Computed properties of Li3AgIn2Cl6 (C2)

Li3AgIn2Cl6 was built from Li2TlCl3 (Immm; itself a constructed crystal) by replacing Tl by In, then replacing 25% of the Li by Ag in an ordered pattern.

The geometry is from r2SCAN (our DFT code, 500 eV cutoff) under symmetry constraints. Single-point runs followed with the hybrid HSE06 (our DFT code). Values from PBEsol (our DFT code) follow a separate relaxation.

Computing times, on virtual CPUs of a shared AMD EPYC server
Method | k-points | One run
r2SCAN (our DFT code) | 4×4×4 | 74 s on 1 CPU
PBEsol (our DFT code) | 4×4×4 | 40 s on 1 CPU
HSEsol (VASP) | 2×2×2 | not given
HSE06 (our DFT code) | 2×2×2 | 39 s on 1 CPU
HSE06+BSE (VASP) | 4×4×4 | not given
One run is the wall time to compute the 12-atom cell from scratch, at fixed geometry with those k-points, plus any analysis of its bands, orbitals and charges, which differs between methods. The time of a method with +BSE in its name includes its semilocal bands and screening, but not the run whose gap it borrows.

A machine-learned potential finds that this structure, once disturbed, distorts and gains at least 8 meV per atom.

data_Li3AgIn2Cl6
_symmetry_space_group_name_H-M 'C2'
_symmetry_Int_Tables_number 5
_cell_length_a 6.671
_cell_length_b 12.991
_cell_length_c 6.692
_cell_angle_alpha 90
_cell_angle_beta 105.2
_cell_angle_gamma 90
loop_
_atom_site_label
_atom_site_fract_x
_atom_site_fract_y
_atom_site_fract_z
Ag1 0 0.8184 0.5
Li1 0 0.3083 0
Li2 0 0.6864 0
Li3 0 0.1959 0.5
Cl1 0 0.0139 0.5
Cl2 0 0.4973 0
Cl3 0.2448 0.195 0.2377
Cl4 0.2414 0.2923 0.7571
In1 0 0.0022 0
In2 0 0.503 0.5

Property | r2SCAN | HSE06 | PBEsol
Band gap (eV) | 3.13 | 3.62 | 2.57
Formation energy (eV/atom) | −1.428 | n/a | −1.250
Volume per atom (Å³) | 23.32 | n/a | 22.30
Harmonic-mean electron mass (m_e) | 0.622 | n/a | 0.590
Harmonic-mean hole mass (m_e) | 1.03 | n/a | 0.92

In r2SCAN the valence edge is mainly Cl p and In s; the conduction edge is mainly In p. Excitons were added by the Bethe-Salpeter equation (HSE06+BSE, in VASP), on r2SCAN bands moved rigidly to the gap of HSE06. The equation's k-mesh and limited bands can put its refractive index 5% off, or 10% near the absorption edge. HSE06's gap is often 1 to 3 eV too narrow in a wide-gap crystal, and about 1 eV in a thin film, which puts the excitons too low by as much, and an index up to 15% too high. In HSE06+BSE, the mean refractive index at 589 nm is 2.28.

At 0 K, r2SCAN finds it unstable, with imaginary vibration at the zone centre (down to 37i cm⁻¹).